Relaxed structures: Al

Films of Al with (10-11) faces were cut to different thicknesses. Each has the bulk's composition, and bare surfaces. The in-plane lattice was held at the bulk's, and all atoms relaxed.

The (10-11) surface of Al (P63/mmc), 6.5 Å film, relaxed in r2SCAN:
6
Lattice="2.8242 0 0 -1.4121 5.246 0 0 0 17.7208" pbc="T T F"
Al 0 1.854 6.552
Al 0 4.66 6.806
Al 1.412 2.938 8.701
Al 0 0.479 9.02
Al 0 4.003 10.914
Al 1.412 1.563 11.169

The (10-11) surface of Al (P63/mmc), 6.5 Å film, relaxed in PBEsol:
6
Lattice="2.8402 0 0 -1.4201 5.2784 0 0 0 17.7208" pbc="T T F"
Al 0 1.878 6.546
Al 0 4.688 6.792
Al 1.42 2.961 8.707
Al 0 0.477 9.013
Al 0 4.028 10.929
Al 1.42 1.56 11.175

The (10-11) surface of Al (P63/mmc), 6.5 Å film, relaxed in r2SCAN+D3(BJ)-ATM:
6
Lattice="2.8102 0 0 -1.4051 5.2207 0 0 0 17.7208" pbc="T T F"
Al 0 1.848 6.55
Al 0 4.638 6.802
Al 1.405 2.926 8.702
Al 0 0.475 9.019
Al 0 3.984 10.918
Al 1.405 1.552 11.171

The (10-11) surface of Al (P63/mmc), 10.9 Å film, relaxed in r2SCAN:
10
Lattice="2.8242 0 0 -1.4121 5.246 0 0 0 22.0784" pbc="T T F"
Al 0 1.821 6.553
Al 0 4.632 6.86
Al 1.412 2.948 8.714
Al 0 0.5 9.053
Al 0 4.069 10.868
Al 1.412 1.626 11.211
Al 1.412 5.195 13.026
Al 0 2.747 13.364
Al 1.412 1.063 15.219
Al 1.412 3.874 15.526

The (10-11) surface of Al (P63/mmc), 10.9 Å film, relaxed in r2SCAN+D3(BJ)-ATM:
10
Lattice="2.8102 0 0 -1.4051 5.2207 0 0 0 22.0784" pbc="T T F"
Al 0 1.813 6.561
Al 0 4.608 6.871
Al 1.405 2.932 8.722
Al 0 0.497 9.06
Al 0 4.049 10.869
Al 1.405 1.618 11.209
Al 1.405 5.17 13.018
Al 0 2.736 13.357
Al 1.405 1.059 15.208
Al 1.405 3.854 15.518

The (10-11) surface of Al (P63/mmc), 15.3 Å film, relaxed in r2SCAN:
14
Lattice="2.8242 0 0 -1.4121 5.246 0 0 0 26.436" pbc="T T F"
Al 0 1.806 6.522
Al 0 4.61 6.809
Al 1.412 2.925 8.688
Al 0 0.477 9.033
Al 0 4.051 10.853
Al 1.412 1.614 11.213
Al 1.412 5.2 13.033
Al 0 2.773 13.403
Al 1.412 1.113 15.223
Al 1.412 3.922 15.583
Al 0 2.25 17.403
Al 0 5.048 17.748
Al 1.412 3.363 19.627
Al 0 0.921 19.914

The (10-11) surface of Al (P63/mmc), 15.3 Å film, relaxed in PBEsol:
14
Lattice="2.8402 0 0 -1.4201 5.2784 0 0 0 26.436" pbc="T T F"
Al 0 1.819 6.505
Al 0 4.63 6.775
Al 1.42 2.94 8.677
Al 0 0.47 9.013
Al 0 4.068 10.845
Al 1.42 1.615 11.202
Al 1.42 5.231 13.035
Al 0 2.792 13.401
Al 1.42 1.129 15.234
Al 1.42 3.954 15.591
Al 0 2.274 17.423
Al 0 5.082 17.759
Al 1.42 3.392 19.661
Al 0 0.925 19.931

The (10-11) surface of Al (P63/mmc), 15.3 Å film, relaxed in r2SCAN+D3(BJ)-ATM:
14
Lattice="2.8102 0 0 -1.4051 5.2207 0 0 0 26.436" pbc="T T F"
Al 0 1.801 6.544
Al 0 4.591 6.834
Al 1.405 2.913 8.71
Al 0 0.478 9.053
Al 0 4.033 10.867
Al 1.405 1.608 11.223
Al 1.405 5.175 13.035
Al 0 2.759 13.401
Al 1.405 1.106 15.213
Al 1.405 3.902 15.569
Al 0 2.236 17.383
Al 0 5.021 17.726
Al 1.405 3.344 19.602
Al 0 0.913 19.892

The (10-11) surface of Al (P63/mmc), 19.6 Å film, relaxed in r2SCAN:
18
Lattice="2.8242 0 0 -1.4121 5.246 0 0 0 30.7936" pbc="T T F"
Al 0 1.806 6.605
Al 0 4.611 6.887
Al 1.412 2.928 8.757
Al 0 0.475 9.095
Al 0 4.048 10.907
Al 1.412 1.606 11.252
Al 1.412 5.188 13.061
Al 0 2.759 13.427
Al 1.412 1.094 15.204
Al 1.412 3.911 15.589
Al 0 2.246 17.367
Al 0 5.063 17.732
Al 1.412 3.399 19.542
Al 0 0.957 19.887
Al 0 4.53 21.699
Al 1.412 2.077 22.036
Al 0 0.394 23.906
Al 0 3.199 24.189

The (10-11) surface of Al (P63/mmc), 19.6 Å film, relaxed in PBEsol:
18
Lattice="2.8402 0 0 -1.4201 5.2784 0 0 0 30.7936" pbc="T T F"
Al 0 1.843 6.568
Al 0 4.656 6.839
Al 1.42 2.961 8.729
Al 0 0.489 9.058
Al 0 4.082 10.884
Al 1.42 1.623 11.226
Al 1.42 5.227 13.049
Al 0 2.783 13.412
Al 1.42 1.102 15.203
Al 1.42 3.934 15.59
Al 0 2.253 17.381
Al 0 5.087 17.745
Al 1.42 3.413 19.568
Al 0 0.954 19.909
Al 0 4.547 21.735
Al 1.42 2.075 22.064
Al 0 0.38 23.955
Al 0 3.193 24.226

The (10-11) surface of Al (P63/mmc), 19.6 Å film, relaxed in r2SCAN+D3(BJ)-ATM:
18
Lattice="2.8102 0 0 -1.4051 5.2207 0 0 0 30.7936" pbc="T T F"
Al 0 1.791 6.633
Al 0 4.583 6.918
Al 1.405 2.909 8.785
Al 0 0.469 9.122
Al 0 4.026 10.927
Al 1.405 1.597 11.272
Al 1.405 5.163 13.071
Al 0 2.746 13.435
Al 1.405 1.088 15.205
Al 1.405 3.893 15.588
Al 0 2.234 17.358
Al 0 5.039 17.723
Al 1.405 3.384 19.522
Al 0 0.955 19.867
Al 0 4.512 21.672
Al 1.405 2.072 22.009
Al 0 0.398 23.875
Al 0 3.19 24.16
